Relaxed surfaces of TiTaC2 (P4/mmm)

Miller indices refer to the conventional cell with roughly a = 3.1 Å, c = 4.4 Å. A slab's termination, or an adsorbate's site, needn't be the most stable one. Unless it was free, the lattice is the bulk crystal's, which may come from another functional.

A (110) slab (14 C, 7 Ta and 7 Ti atoms), relaxed in r2SCAN:
28
Lattice="4.3915 0 0 0 4.4055 0 0 0 28.1165" pbc="T T F"
C 2.196 0 7.406
C 0 2.203 7.434
Ti 0 0 7.557
Ta 2.196 2.203 7.569
C 0 0 9.638
C 2.196 2.203 9.629
Ta 2.196 0 9.686
Ti 0 2.203 9.693
Ta 2.196 2.203 11.83
Ti 0 0 11.861
C 2.196 0 11.868
C 0 2.203 11.862
C 0 0 14.058
Ta 2.196 0 14.058
Ti 0 2.203 14.058
C 2.196 2.203 14.058
C 2.196 0 16.248
Ti 0 0 16.256
C 0 2.203 16.254
Ta 2.196 2.203 16.286
Ta 2.196 0 18.431
Ti 0 2.203 18.423
C 0 0 18.478
C 2.196 2.203 18.487
Ta 2.196 2.203 20.547
Ti 0 0 20.559
C 2.196 0 20.71
C 0 2.203 20.682

A (001) slab (8 C, 4 Ta and 4 Ti atoms), relaxed in r2SCAN with the first 8 atoms held:
16
Lattice="3.1152 0 0 0 3.1152 0 0 0 30.2701" pbc="T T F"
Ti 0 0 11.841
C 1.558 1.558 11.841
C 0 0 14.037
Ta 1.558 1.558 14.037
Ti 0 0 16.233
C 1.558 1.558 16.233
C 0 0 18.429
Ta 1.558 1.558 18.429
C 1.558 1.558 7.443
Ti 0 0 7.542
C 0 0 9.626
Ta 1.558 1.558 9.668
Ti 0 0 20.573
C 1.558 1.558 20.65
Ta 1.558 1.558 22.684
C 0 0 22.861
